Relaxed structures from a DFT study of C at the Σ19 (331)[1-10] symmetric tilt grain boundary in fcc Cu

They can include metastable forms and reference structures, such as a clean host or a free molecule. Learned potentials proposed many of the starting structures, and made any amorphous part.

A periodic cell (CCu224), relaxed in r2SCAN with the first 40 atoms held:
225
Lattice="10.1135 0 0 5.0567 11.0209 0 0 0 23.4153" pbc="T T T"
Cu 6.321 10.588 0.041
Cu 8.849 10.588 0.041
Cu 11.377 10.588 0.041
Cu 13.906 10.588 0.041
Cu 3.793 7.366 0.924
Cu 6.321 7.366 0.924
Cu 8.849 7.366 0.924
Cu 11.377 7.366 0.924
Cu 2.528 1.456 1.102
Cu 5.057 1.456 1.102
Cu 7.585 1.456 1.102
Cu 10.113 1.456 1.102
Cu 3.793 3.481 1.735
Cu 6.321 3.481 1.735
Cu 8.849 3.481 1.735
Cu 11.377 3.481 1.735
Cu 5.057 9.271 1.764
Cu 7.585 9.271 1.764
Cu 10.113 9.271 1.764
Cu 12.641 9.271 1.764
Cu 2.528 3.761 21.651
Cu 5.057 3.761 21.651
Cu 7.585 3.761 21.651
Cu 10.113 3.761 21.651
Cu 6.321 8.992 21.681
Cu 8.849 8.992 21.681
Cu 11.377 8.992 21.681
Cu 13.906 8.992 21.681
Cu 5.057 6.966 22.313
Cu 7.585 6.966 22.313
Cu 10.113 6.966 22.313
Cu 12.641 6.966 22.313
Cu 1.264 1.856 22.492
Cu 3.793 1.856 22.492
Cu 6.321 1.856 22.492
Cu 8.849 1.856 22.492
Cu 3.793 5.078 23.374
Cu 6.321 5.078 23.374
Cu 8.849 5.078 23.374
Cu 11.377 5.078 23.374
Cu 5.057 5.621 2.311
Cu 7.583 5.622 2.309
Cu 10.111 5.624 2.297
Cu 12.643 5.623 2.3
Cu 1.262 0.12 2.704
Cu 3.791 0.123 2.707
Cu 6.319 0.124 2.706
Cu 8.848 0.123 2.706
Cu 3.796 7.684 3.328
Cu 6.319 7.679 3.332
Cu 8.842 7.685 3.327
Cu 11.376 7.688 3.322
Cu 2.528 2.134 3.472
Cu 5.057 2.142 3.479
Cu 7.584 2.142 3.479
Cu 10.111 2.134 3.473
Cu 3.791 4.217 4.106
Cu 6.321 4.219 4.119
Cu 8.849 4.218 4.105
Cu 11.376 4.214 4.072
Cu 5.057 9.675 4.264
Cu 7.582 9.675 4.263
Cu 10.111 9.677 4.262
Cu 12.642 9.676 4.263
Cu 5.057 6.224 4.909
Cu 7.584 6.224 4.908
Cu 10.11 6.228 4.877
Cu 12.644 6.228 4.877
Cu 1.263 0.656 5.128
Cu 3.795 0.662 5.128
Cu 6.32 0.666 5.128
Cu 8.845 0.662 5.128
Cu 2.53 2.697 5.835
Cu 10.109 2.697 5.835
Cu 3.796 8.236 5.821
Cu 6.32 8.233 5.829
Cu 8.845 8.234 5.819
Cu 11.377 8.232 5.811
Cu 5.055 2.711 5.855
Cu 7.582 2.712 5.854
Cu 11.377 4.745 6.462
Cu 3.788 4.759 6.538
Cu 8.85 4.759 6.535
Cu 6.319 4.762 6.57
Cu 5.049 10.232 6.755
Cu 7.591 10.231 6.754
Cu 10.116 10.229 6.752
Cu 12.637 10.229 6.752
Cu 10.101 6.782 7.345
Cu 12.655 6.784 7.347
Cu 5.065 6.784 7.385
Cu 7.577 6.784 7.383
Cu 1.263 1.195 7.577
Cu 3.797 1.193 7.582
Cu 6.32 1.198 7.578
Cu 8.842 1.194 7.584
Cu 2.546 3.262 8.196
Cu 5.064 3.275 8.232
Cu 7.575 3.275 8.232
Cu 10.094 3.262 8.195
Cu 6.321 8.825 8.319
Cu 8.862 8.79 8.328
Cu 11.377 8.788 8.315
Cu 13.894 8.792 8.328
Cu 11.378 5.253 8.778
Cu 3.847 5.294 8.944
Cu 8.793 5.293 8.941
Cu 6.32 5.304 9.031
Cu 5.059 10.838 9.393
Cu 7.584 10.837 9.392
Cu 10.106 10.827 9.381
Cu 12.648 10.826 9.382
Cu 5.061 7.246 9.811
Cu 7.578 7.245 9.81
Cu 10.114 7.168 9.821
Cu 12.639 7.17 9.823
Cu 6.319 1.913 9.958
Cu 1.262 1.979 9.957
Cu 3.767 1.958 9.972
Cu 8.87 1.959 9.974
Cu 5.057 3.918 10.628
Cu 7.581 3.919 10.627
Cu 2.533 4.039 10.59
Cu 10.105 4.04 10.59
C 11.381 5.705 10.65
Cu 11.375 9.1 10.745
Cu 6.319 9.092 10.768
Cu 8.858 9.065 10.764
Cu 13.894 9.066 10.766
Cu 3.807 0.347 11.739
Cu 8.848 0.347 11.741
Cu 1.271 0.374 11.734
Cu 6.327 0.344 11.757
Cu 5.074 6.043 11.877
Cu 7.576 6.043 11.876
Cu 10.055 6.108 12.013
Cu 12.705 6.105 12.014
Cu 3.796 3.96 12.704
Cu 6.322 3.968 12.705
Cu 8.848 3.96 12.703
Cu 11.378 3.958 12.724
Cu 5.06 9.501 12.796
Cu 7.587 9.502 12.795
Cu 10.118 9.469 12.802
Cu 12.642 9.468 12.804
Cu 2.534 1.901 13.317
Cu 5.063 1.899 13.321
Cu 7.585 1.899 13.321
Cu 10.114 1.901 13.318
Cu 3.826 7.496 13.542
Cu 6.324 7.488 13.481
Cu 8.821 7.497 13.541
Cu 11.38 7.493 13.591
Cu 5.058 5.425 14.301
Cu 7.59 5.425 14.3
Cu 6.324 10.984 14.315
Cu 8.855 10.978 14.314
Cu 11.38 10.969 14.317
Cu 13.907 10.977 14.315
Cu 2.537 5.414 14.356
Cu 10.11 5.415 14.355
Cu 3.797 3.313 15.07
Cu 6.324 3.321 15.067
Cu 8.853 3.313 15.069
Cu 11.382 3.312 15.077
Cu 5.068 8.941 15.19
Cu 7.581 8.941 15.189
Cu 10.111 8.939 15.203
Cu 12.652 8.939 15.204
Cu 2.533 1.337 15.938
Cu 5.061 1.339 15.934
Cu 7.586 1.339 15.934
Cu 10.115 1.336 15.939
Cu 6.323 6.871 15.925
Cu 3.799 6.872 15.958
Cu 8.848 6.872 15.958
Cu 11.38 6.867 15.98
Cu 2.531 4.765 16.725
Cu 5.058 4.774 16.699
Cu 7.589 4.774 16.698
Cu 10.116 4.765 16.724
Cu 6.324 10.382 16.825
Cu 8.851 10.38 16.823
Cu 11.38 10.38 16.826
Cu 13.909 10.379 16.825
Cu 1.266 2.734 17.565
Cu 3.796 2.738 17.561
Cu 6.322 2.742 17.559
Cu 8.85 2.738 17.56
Cu 5.061 8.34 17.596
Cu 7.584 8.34 17.596
Cu 10.115 8.342 17.608
Cu 12.644 8.342 17.608
Cu 3.793 6.236 18.324
Cu 6.322 6.239 18.311
Cu 8.85 6.237 18.324
Cu 11.378 6.235 18.336
Cu 2.53 0.757 18.488
Cu 5.058 0.759 18.484
Cu 7.586 0.758 18.483
Cu 10.113 0.757 18.488
Cu 5.058 4.181 19.143
Cu 7.587 4.181 19.144
Cu 2.529 4.176 19.153
Cu 10.114 4.175 19.153
Cu 6.322 9.789 19.311
Cu 8.849 9.789 19.311
Cu 11.378 9.793 19.315
Cu 13.908 9.789 19.311
Cu 5.056 7.69 19.948
Cu 7.583 7.689 19.948
Cu 10.111 7.69 19.953
Cu 12.641 7.691 19.954
Cu 1.264 2.179 20.08
Cu 3.794 2.183 20.078
Cu 6.321 2.183 20.077
Cu 8.848 2.182 20.079
Cu 3.793 5.643 20.712
Cu 6.32 5.644 20.707
Cu 8.848 5.644 20.712
Cu 11.377 5.642 20.717
Cu 2.529 0.123 21.117
Cu 5.056 0.123 21.114
Cu 7.587 0.124 21.114
Cu 10.114 0.123 21.115

A periodic cell (Cu224), relaxed in r2SCAN with the first 40 atoms held:
224
Lattice="10.1135 0 0 5.0567 11.0209 0 0 0 23.4153" pbc="T T T"
Cu 6.321 10.588 0.041
Cu 8.849 10.588 0.041
Cu 11.377 10.588 0.041
Cu 13.906 10.588 0.041
Cu 3.793 7.366 0.924
Cu 6.321 7.366 0.924
Cu 8.849 7.366 0.924
Cu 11.377 7.366 0.924
Cu 2.528 1.456 1.102
Cu 5.057 1.456 1.102
Cu 7.585 1.456 1.102
Cu 10.113 1.456 1.102
Cu 3.793 3.481 1.735
Cu 6.321 3.481 1.735
Cu 8.849 3.481 1.735
Cu 11.377 3.481 1.735
Cu 5.057 9.271 1.764
Cu 7.585 9.271 1.764
Cu 10.113 9.271 1.764
Cu 12.641 9.271 1.764
Cu 2.528 3.761 21.651
Cu 5.057 3.761 21.651
Cu 7.585 3.761 21.651
Cu 10.113 3.761 21.651
Cu 6.321 8.992 21.681
Cu 8.849 8.992 21.681
Cu 11.377 8.992 21.681
Cu 13.906 8.992 21.681
Cu 5.057 6.966 22.313
Cu 7.585 6.966 22.313
Cu 10.113 6.966 22.313
Cu 12.641 6.966 22.313
Cu 1.264 1.856 22.492
Cu 3.793 1.856 22.492
Cu 6.321 1.856 22.492
Cu 8.849 1.856 22.492
Cu 3.793 5.078 23.374
Cu 6.321 5.078 23.374
Cu 8.849 5.078 23.374
Cu 11.377 5.078 23.374
Cu 5.055 5.621 2.313
Cu 7.583 5.621 2.313
Cu 10.112 5.621 2.313
Cu 12.64 5.621 2.313
Cu 1.261 0.122 2.708
Cu 3.79 0.122 2.708
Cu 6.318 0.122 2.708
Cu 8.847 0.122 2.708
Cu 3.788 7.668 3.342
Cu 6.316 7.668 3.342
Cu 8.845 7.668 3.342
Cu 11.373 7.668 3.342
Cu 2.525 2.155 3.473
Cu 5.053 2.155 3.473
Cu 7.582 2.154 3.473
Cu 10.11 2.155 3.473
Cu 3.788 4.233 4.122
Cu 6.316 4.233 4.122
Cu 8.845 4.233 4.122
Cu 11.373 4.233 4.122
Cu 5.051 9.663 4.271
Cu 7.58 9.663 4.271
Cu 10.108 9.663 4.271
Cu 12.636 9.663 4.271
Cu 5.051 6.22 4.939
Cu 7.58 6.22 4.939
Cu 10.108 6.22 4.939
Cu 12.636 6.22 4.939
Cu 1.257 0.684 5.107
Cu 3.786 0.684 5.107
Cu 6.314 0.684 5.107
Cu 8.842 0.684 5.107
Cu 2.52 2.746 5.846
Cu 5.048 2.747 5.846
Cu 7.577 2.747 5.846
Cu 10.105 2.746 5.846
Cu 3.785 8.208 5.851
Cu 6.314 8.208 5.851
Cu 8.842 8.208 5.851
Cu 11.37 8.208 5.851
Cu 3.782 4.779 6.606
Cu 6.311 4.779 6.606
Cu 8.839 4.779 6.606
Cu 11.367 4.779 6.606
Cu 5.046 10.248 6.725
Cu 7.575 10.248 6.725
Cu 10.103 10.248 6.725
Cu 12.631 10.248 6.725
Cu 1.254 1.24 7.523
Cu 3.782 1.24 7.522
Cu 6.311 1.24 7.523
Cu 8.839 1.24 7.522
Cu 5.047 6.751 7.453
Cu 7.575 6.751 7.453
Cu 10.103 6.751 7.453
Cu 12.632 6.751 7.453
Cu 2.516 3.328 8.243
Cu 5.044 3.328 8.243
Cu 7.572 3.328 8.243
Cu 10.101 3.328 8.243
Cu 6.308 8.814 8.294
Cu 8.836 8.814 8.294
Cu 11.365 8.814 8.294
Cu 13.893 8.814 8.294
Cu 3.779 5.314 9.165
Cu 6.307 5.314 9.165
Cu 8.835 5.314 9.165
Cu 11.364 5.314 9.164
Cu 5.045 10.821 9.303
Cu 7.573 10.821 9.303
Cu 10.102 10.821 9.303
Cu 12.63 10.821 9.303
Cu 5.036 7.313 9.845
Cu 7.565 7.313 9.845
Cu 10.093 7.313 9.845
Cu 12.621 7.313 9.845
Cu 1.247 1.872 9.881
Cu 3.775 1.872 9.881
Cu 6.303 1.872 9.881
Cu 8.832 1.872 9.881
Cu 2.516 3.787 10.675
Cu 5.044 3.787 10.676
Cu 7.573 3.787 10.676
Cu 10.101 3.787 10.675
Cu 6.308 9.173 10.742
Cu 8.837 9.173 10.742
Cu 11.365 9.173 10.742
Cu 13.893 9.173 10.742
Cu 1.289 0.407 11.759
Cu 3.817 0.408 11.759
Cu 6.346 0.408 11.759
Cu 8.874 0.408 11.759
Cu 5.096 5.972 11.806
Cu 7.624 5.972 11.806
Cu 10.153 5.972 11.807
Cu 12.681 5.972 11.807
Cu 3.802 3.975 12.736
Cu 6.33 3.975 12.736
Cu 8.859 3.975 12.736
Cu 11.387 3.975 12.736
Cu 5.064 9.506 12.782
Cu 7.593 9.506 12.782
Cu 10.121 9.506 12.782
Cu 12.649 9.506 12.782
Cu 2.542 1.919 13.35
Cu 10.127 1.919 13.35
Cu 5.071 1.919 13.35
Cu 7.599 1.919 13.35
Cu 3.811 7.464 13.408
Cu 6.339 7.464 13.407
Cu 8.867 7.464 13.407
Cu 11.396 7.464 13.408
Cu 2.539 5.447 14.29
Cu 5.068 5.447 14.29
Cu 7.596 5.447 14.29
Cu 10.124 5.447 14.29
Cu 6.331 10.978 14.314
Cu 8.86 10.978 14.314
Cu 11.388 10.978 14.314
Cu 13.916 10.978 14.314
Cu 3.804 3.337 15.087
Cu 6.332 3.337 15.087
Cu 8.861 3.337 15.087
Cu 11.389 3.337 15.087
Cu 5.069 8.911 15.145
Cu 7.598 8.911 15.145
Cu 10.126 8.911 15.145
Cu 12.655 8.911 15.145
Cu 2.537 1.345 15.937
Cu 5.066 1.345 15.937
Cu 7.594 1.345 15.937
Cu 10.122 1.345 15.937
Cu 3.803 6.876 15.911
Cu 6.331 6.876 15.911
Cu 8.859 6.876 15.911
Cu 11.388 6.876 15.911
Cu 2.536 4.792 16.699
Cu 5.065 4.792 16.699
Cu 7.593 4.792 16.699
Cu 10.121 4.792 16.699
Cu 6.329 10.366 16.796
Cu 8.857 10.366 16.796
Cu 11.386 10.366 16.796
Cu 13.914 10.366 16.796
Cu 1.271 2.75 17.561
Cu 3.799 2.75 17.561
Cu 6.327 2.75 17.561
Cu 8.856 2.75 17.561
Cu 5.064 8.338 17.576
Cu 7.592 8.338 17.576
Cu 10.12 8.338 17.576
Cu 12.649 8.338 17.576
Cu 3.797 6.247 18.308
Cu 6.325 6.247 18.307
Cu 8.854 6.247 18.307
Cu 11.382 6.247 18.308
Cu 2.533 0.755 18.467
Cu 5.061 0.755 18.467
Cu 7.59 0.755 18.467
Cu 10.118 0.755 18.467
Cu 2.532 4.188 19.143
Cu 5.06 4.188 19.143
Cu 7.589 4.188 19.143
Cu 10.117 4.188 19.143
Cu 6.324 9.787 19.297
Cu 8.853 9.787 19.297
Cu 11.381 9.787 19.297
Cu 13.909 9.787 19.297
Cu 5.057 7.694 19.942
Cu 7.585 7.694 19.942
Cu 10.114 7.694 19.942
Cu 12.642 7.694 19.942
Cu 1.266 2.182 20.071
Cu 3.795 2.182 20.072
Cu 6.323 2.182 20.071
Cu 8.851 2.182 20.071
Cu 3.793 5.648 20.706
Cu 6.321 5.648 20.706
Cu 8.85 5.648 20.706
Cu 11.378 5.648 20.706
Cu 2.53 0.123 21.106
Cu 5.058 0.123 21.106
Cu 7.586 0.122 21.106
Cu 10.115 0.123 21.106

A periodic cell (CCu224), relaxed in r2SCAN with the first 40 atoms held:
225
Lattice="10.1135 0 0 5.0567 11.0209 0 0 0 23.4153" pbc="T T T"
Cu 6.321 10.588 0.041
Cu 8.849 10.588 0.041
Cu 11.377 10.588 0.041
Cu 13.906 10.588 0.041
Cu 3.793 7.366 0.924
Cu 6.321 7.366 0.924
Cu 8.849 7.366 0.924
Cu 11.377 7.366 0.924
Cu 2.528 1.456 1.102
Cu 5.057 1.456 1.102
Cu 7.585 1.456 1.102
Cu 10.113 1.456 1.102
Cu 3.793 3.481 1.735
Cu 6.321 3.481 1.735
Cu 8.849 3.481 1.735
Cu 11.377 3.481 1.735
Cu 5.057 9.271 1.764
Cu 7.585 9.271 1.764
Cu 10.113 9.271 1.764
Cu 12.641 9.271 1.764
Cu 2.528 3.761 21.651
Cu 5.057 3.761 21.651
Cu 7.585 3.761 21.651
Cu 10.113 3.761 21.651
Cu 6.321 8.992 21.681
Cu 8.849 8.992 21.681
Cu 11.377 8.992 21.681
Cu 13.906 8.992 21.681
Cu 5.057 6.966 22.313
Cu 7.585 6.966 22.313
Cu 10.113 6.966 22.313
Cu 12.641 6.966 22.313
Cu 1.264 1.856 22.492
Cu 3.793 1.856 22.492
Cu 6.321 1.856 22.492
Cu 8.849 1.856 22.492
Cu 3.793 5.078 23.374
Cu 6.321 5.078 23.374
Cu 8.849 5.078 23.374
Cu 11.377 5.078 23.374
Cu 5.056 5.628 2.306
Cu 7.584 5.629 2.309
Cu 10.112 5.626 2.308
Cu 12.64 5.628 2.309
Cu 1.264 0.126 2.71
Cu 3.791 0.13 2.719
Cu 6.319 0.131 2.72
Cu 8.845 0.126 2.709
Cu 3.791 7.698 3.333
Cu 6.318 7.698 3.333
Cu 8.849 7.7 3.333
Cu 11.373 7.7 3.332
Cu 10.111 2.148 3.479
Cu 2.527 2.151 3.484
Cu 5.055 2.151 3.49
Cu 7.582 2.151 3.483
Cu 3.791 4.238 4.111
Cu 6.318 4.238 4.11
Cu 8.844 4.238 4.111
Cu 11.378 4.238 4.111
Cu 5.054 9.692 4.273
Cu 7.586 9.689 4.275
Cu 10.11 9.697 4.286
Cu 12.634 9.688 4.274
Cu 5.054 6.253 4.905
Cu 7.583 6.256 4.904
Cu 10.111 6.252 4.901
Cu 12.64 6.256 4.906
Cu 1.266 0.677 5.137
Cu 8.841 0.677 5.135
Cu 3.79 0.686 5.159
Cu 6.317 0.685 5.158
Cu 10.11 2.751 5.83
Cu 6.321 8.263 5.837
Cu 8.85 8.255 5.841
Cu 11.37 8.255 5.841
Cu 13.901 8.264 5.837
Cu 2.53 2.742 5.858
Cu 5.054 2.744 5.858
Cu 7.576 2.742 5.856
Cu 3.789 4.805 6.542
Cu 6.318 4.805 6.542
Cu 8.845 4.809 6.545
Cu 11.375 4.809 6.545
Cu 5.053 10.231 6.772
Cu 7.594 10.243 6.785
Cu 12.625 10.242 6.784
Cu 10.109 10.251 6.795
Cu 5.054 6.839 7.388
Cu 7.58 6.837 7.396
Cu 10.111 6.834 7.404
Cu 12.642 6.837 7.396
Cu 1.315 1.224 7.574
Cu 3.802 1.241 7.613
Cu 6.302 1.24 7.614
Cu 8.79 1.223 7.571
Cu 2.546 3.344 8.238
Cu 5.052 3.339 8.225
Cu 7.559 3.343 8.238
Cu 10.11 3.366 8.219
Cu 6.325 8.815 8.383
Cu 8.849 8.815 8.378
Cu 11.373 8.815 8.378
Cu 13.896 8.815 8.382
C 10.106 1.56 8.949
Cu 3.793 5.378 8.94
Cu 6.313 5.377 8.94
Cu 8.842 5.376 8.945
Cu 11.379 5.377 8.946
Cu 7.607 10.865 9.45
Cu 10.11 10.885 9.427
Cu 12.613 10.865 9.45
Cu 5.053 10.764 9.54
Cu 5.052 7.224 9.9
Cu 7.591 7.218 9.918
Cu 10.108 7.223 9.933
Cu 12.626 7.218 9.919
Cu 3.81 2.049 10.014
Cu 6.289 2.049 10.015
Cu 1.349 2.079 10.204
Cu 8.748 2.078 10.204
Cu 2.552 4.143 10.61
Cu 5.052 4.112 10.599
Cu 7.552 4.146 10.609
Cu 10.109 4.15 10.613
Cu 6.325 9.048 10.847
Cu 13.89 9.049 10.846
Cu 8.845 9.111 10.807
Cu 11.368 9.111 10.807
Cu 3.791 0.402 11.749
Cu 6.331 0.401 11.749
Cu 3.797 5.997 11.687
Cu 6.302 5.998 11.687
Cu 8.836 5.982 11.7
Cu 11.376 5.981 11.7
Cu 1.272 0.331 11.824
Cu 8.848 0.33 11.823
Cu 3.801 3.672 12.626
Cu 6.315 3.672 12.625
Cu 8.841 3.659 12.611
Cu 11.388 3.658 12.612
Cu 7.603 9.523 12.843
Cu 12.623 9.521 12.843
Cu 10.113 9.55 12.828
Cu 5.055 9.502 12.852
Cu 5.059 1.749 13.457
Cu 2.53 1.752 13.453
Cu 7.587 1.753 13.452
Cu 10.115 1.755 13.46
Cu 3.785 7.521 13.501
Cu 6.33 7.521 13.5
Cu 8.857 7.529 13.495
Cu 11.37 7.529 13.495
Cu 2.527 5.377 14.041
Cu 5.057 5.382 14.043
Cu 7.586 5.377 14.04
Cu 10.113 5.373 14.03
Cu 6.321 10.887 14.427
Cu 8.851 10.895 14.429
Cu 11.379 10.895 14.428
Cu 13.908 10.887 14.427
Cu 3.791 3.309 15.042
Cu 6.324 3.31 15.042
Cu 8.851 3.314 15.04
Cu 11.378 3.314 15.04
Cu 5.059 8.863 15.227
Cu 7.587 8.869 15.223
Cu 10.115 8.873 15.217
Cu 12.643 8.868 15.222
Cu 8.849 6.77 15.847
Cu 11.378 6.769 15.847
Cu 3.792 6.768 15.854
Cu 6.322 6.769 15.855
Cu 2.526 1.325 15.987
Cu 5.057 1.325 15.994
Cu 7.587 1.325 15.987
Cu 10.113 1.326 15.989
Cu 2.529 4.749 16.633
Cu 5.057 4.747 16.629
Cu 7.586 4.749 16.633
Cu 10.114 4.751 16.63
Cu 6.321 10.335 16.865
Cu 8.85 10.334 16.866
Cu 11.379 10.335 16.866
Cu 13.907 10.335 16.865
Cu 3.792 2.748 17.563
Cu 6.322 2.748 17.564
Cu 1.264 2.75 17.562
Cu 8.849 2.75 17.562
Cu 5.057 8.268 17.583
Cu 7.586 8.268 17.579
Cu 10.113 8.267 17.575
Cu 12.641 8.268 17.579
Cu 3.793 6.197 18.277
Cu 6.32 6.197 18.278
Cu 8.849 6.198 18.276
Cu 11.377 6.199 18.276
Cu 5.057 0.749 18.506
Cu 2.528 0.752 18.501
Cu 7.585 0.751 18.502
Cu 10.113 0.752 18.503
Cu 2.528 4.181 19.134
Cu 5.056 4.18 19.133
Cu 7.585 4.18 19.134
Cu 10.113 4.181 19.133
Cu 6.32 9.759 19.306
Cu 8.849 9.758 19.307
Cu 11.375 9.758 19.308
Cu 13.905 9.759 19.307
Cu 5.055 7.665 19.939
Cu 7.583 7.665 19.937
Cu 10.112 7.665 19.938
Cu 12.641 7.664 19.937
Cu 1.264 2.19 20.079
Cu 3.792 2.19 20.079
Cu 6.32 2.19 20.08
Cu 8.849 2.19 20.08
Cu 3.792 5.638 20.701
Cu 6.32 5.638 20.702
Cu 8.849 5.639 20.701
Cu 11.377 5.639 20.7
Cu 2.528 0.12 21.104
Cu 5.056 0.121 21.111
Cu 7.585 0.12 21.105
Cu 10.113 0.121 21.107

A periodic cell (CCu223), relaxed in r2SCAN with the first 40 atoms held:
224
Lattice="10.1135 0 0 5.0567 11.0209 0 0 0 23.4153" pbc="T T T"
Cu 6.321 10.588 0.041
Cu 8.849 10.588 0.041
Cu 11.377 10.588 0.041
Cu 13.906 10.588 0.041
Cu 3.793 7.366 0.924
Cu 6.321 7.366 0.924
Cu 8.849 7.366 0.924
Cu 11.377 7.366 0.924
Cu 2.528 1.456 1.102
Cu 5.057 1.456 1.102
Cu 7.585 1.456 1.102
Cu 10.113 1.456 1.102
Cu 3.793 3.481 1.735
Cu 6.321 3.481 1.735
Cu 8.849 3.481 1.735
Cu 11.377 3.481 1.735
Cu 5.057 9.271 1.764
Cu 7.585 9.271 1.764
Cu 10.113 9.271 1.764
Cu 12.641 9.271 1.764
Cu 2.528 3.761 21.651
Cu 5.057 3.761 21.651
Cu 7.585 3.761 21.651
Cu 10.113 3.761 21.651
Cu 6.321 8.992 21.681
Cu 8.849 8.992 21.681
Cu 11.377 8.992 21.681
Cu 13.906 8.992 21.681
Cu 5.057 6.966 22.313
Cu 7.585 6.966 22.313
Cu 10.113 6.966 22.313
Cu 12.641 6.966 22.313
Cu 1.264 1.856 22.492
Cu 3.793 1.856 22.492
Cu 6.321 1.856 22.492
Cu 8.849 1.856 22.492
Cu 3.793 5.078 23.374
Cu 6.321 5.078 23.374
Cu 8.849 5.078 23.374
Cu 11.377 5.078 23.374
Cu 5.056 5.628 2.309
Cu 7.586 5.626 2.311
Cu 10.113 5.626 2.311
Cu 12.641 5.626 2.313
Cu 1.264 0.13 2.716
Cu 3.792 0.129 2.719
Cu 6.32 0.128 2.718
Cu 8.847 0.128 2.715
Cu 3.791 7.695 3.335
Cu 6.319 7.696 3.335
Cu 8.849 7.697 3.338
Cu 11.375 7.696 3.339
Cu 2.527 2.148 3.488
Cu 5.056 2.146 3.488
Cu 7.584 2.148 3.488
Cu 10.112 2.151 3.486
Cu 3.794 4.231 4.113
Cu 6.319 4.232 4.113
Cu 8.85 4.232 4.124
Cu 11.376 4.232 4.123
Cu 5.055 9.691 4.276
Cu 7.584 9.691 4.28
Cu 10.112 9.691 4.284
Cu 12.64 9.689 4.28
Cu 5.056 6.247 4.91
Cu 7.584 6.245 4.905
Cu 10.112 6.246 4.912
Cu 12.641 6.245 4.906
Cu 1.262 0.683 5.148
Cu 8.849 0.684 5.148
Cu 3.791 0.679 5.156
Cu 6.319 0.679 5.158
Cu 3.792 8.255 5.84
Cu 6.319 8.255 5.839
Cu 8.849 8.256 5.847
Cu 11.376 8.256 5.847
Cu 2.526 2.735 5.864
Cu 5.055 2.726 5.863
Cu 7.584 2.735 5.863
Cu 10.112 2.733 5.869
Cu 3.792 4.788 6.547
Cu 6.318 4.788 6.545
Cu 8.851 4.8 6.567
Cu 11.373 4.801 6.567
Cu 10.111 10.248 6.799
Cu 5.054 10.263 6.778
Cu 7.583 10.259 6.783
Cu 12.64 10.26 6.783
Cu 5.056 6.813 7.402
Cu 7.589 6.811 7.384
Cu 10.112 6.836 7.421
Cu 12.636 6.81 7.386
Cu 1.268 1.236 7.61
Cu 3.792 1.227 7.624
Cu 6.316 1.228 7.625
Cu 8.842 1.237 7.609
Cu 2.521 3.325 8.235
Cu 5.055 3.311 8.232
Cu 7.588 3.325 8.235
Cu 10.111 3.339 8.237
Cu 6.313 8.826 8.343
Cu 13.912 8.826 8.343
Cu 8.849 8.801 8.366
Cu 11.374 8.802 8.366
Cu 3.793 5.329 8.957
Cu 6.316 5.329 8.955
Cu 8.874 5.402 8.984
Cu 11.348 5.401 8.984
Cu 7.607 10.825 9.439
Cu 10.111 10.815 9.449
Cu 12.616 10.826 9.437
Cu 5.054 10.876 9.398
Cu 7.508 7.225 9.815
Cu 12.709 7.225 9.817
Cu 5.052 7.223 9.905
Cu 1.265 2.002 9.982
Cu 3.785 2.009 10.005
Cu 6.321 2.008 10.006
Cu 8.841 2.002 9.983
Cu 10.11 4.043 10.606
Cu 2.506 4.076 10.606
Cu 5.054 4.053 10.607
Cu 7.601 4.076 10.607
Cu 8.878 8.892 10.813
Cu 11.336 8.89 10.811
Cu 6.319 9.11 10.777
Cu 13.893 9.111 10.777
Cu 8.878 6.085 11.502
Cu 11.335 6.086 11.501
Cu 3.79 0.329 11.71
Cu 6.326 0.328 11.71
Cu 1.26 0.388 11.735
Cu 8.856 0.387 11.735
Cu 3.77 5.967 11.655
Cu 6.332 5.967 11.655
C 10.109 7.666 11.881
Cu 3.794 3.7 12.635
Cu 6.321 3.701 12.636
Cu 8.847 3.781 12.647
Cu 11.382 3.781 12.646
Cu 5.055 9.533 12.802
Cu 7.559 9.543 12.809
Cu 10.111 9.528 12.832
Cu 12.664 9.541 12.811
Cu 5.056 1.74 13.382
Cu 2.524 1.772 13.396
Cu 7.59 1.772 13.396
Cu 10.114 1.807 13.399
Cu 3.801 7.522 13.475
Cu 6.309 7.524 13.474
Cu 8.829 7.498 13.48
Cu 11.392 7.497 13.48
Cu 5.056 5.392 14.042
Cu 2.546 5.394 14.082
Cu 7.566 5.394 14.082
Cu 10.112 5.367 14.146
Cu 6.315 10.921 14.388
Cu 8.845 10.909 14.39
Cu 11.38 10.909 14.391
Cu 13.91 10.921 14.389
Cu 3.798 3.298 15.031
Cu 6.314 3.297 15.032
Cu 8.843 3.309 15.039
Cu 11.383 3.31 15.039
Cu 5.056 8.894 15.195
Cu 7.582 8.88 15.194
Cu 10.113 8.879 15.213
Cu 12.643 8.881 15.194
Cu 3.794 6.793 15.846
Cu 6.317 6.793 15.845
Cu 8.841 6.793 15.865
Cu 11.385 6.792 15.865
Cu 2.527 1.329 15.965
Cu 5.055 1.322 15.967
Cu 7.585 1.329 15.967
Cu 10.112 1.331 15.968
Cu 2.532 4.753 16.631
Cu 5.056 4.759 16.617
Cu 7.58 4.752 16.631
Cu 10.113 4.755 16.642
Cu 6.319 10.344 16.843
Cu 8.845 10.341 16.845
Cu 11.378 10.342 16.845
Cu 13.904 10.345 16.843
Cu 1.263 2.748 17.555
Cu 3.793 2.749 17.55
Cu 6.318 2.748 17.55
Cu 8.848 2.748 17.555
Cu 5.055 8.281 17.562
Cu 7.583 8.283 17.572
Cu 10.112 8.283 17.579
Cu 12.641 8.283 17.573
Cu 3.79 6.208 18.271
Cu 6.321 6.207 18.27
Cu 8.846 6.204 18.281
Cu 11.378 6.205 18.281
Cu 2.528 0.754 18.489
Cu 5.055 0.752 18.489
Cu 7.582 0.754 18.49
Cu 10.112 0.753 18.491
Cu 2.528 4.18 19.128
Cu 5.056 4.184 19.123
Cu 7.584 4.179 19.128
Cu 10.112 4.18 19.131
Cu 6.319 9.765 19.298
Cu 8.847 9.766 19.303
Cu 11.377 9.765 19.303
Cu 13.905 9.764 19.298
Cu 5.056 7.671 19.931
Cu 7.584 7.671 19.936
Cu 10.112 7.669 19.936
Cu 12.64 7.671 19.935
Cu 1.264 2.189 20.075
Cu 3.793 2.192 20.074
Cu 6.318 2.19 20.074
Cu 8.847 2.187 20.076
Cu 3.792 5.64 20.695
Cu 6.32 5.64 20.695
Cu 8.848 5.638 20.701
Cu 11.377 5.639 20.701
Cu 2.528 0.121 21.103
Cu 5.057 0.122 21.104
Cu 7.586 0.122 21.103
Cu 10.113 0.121 21.104
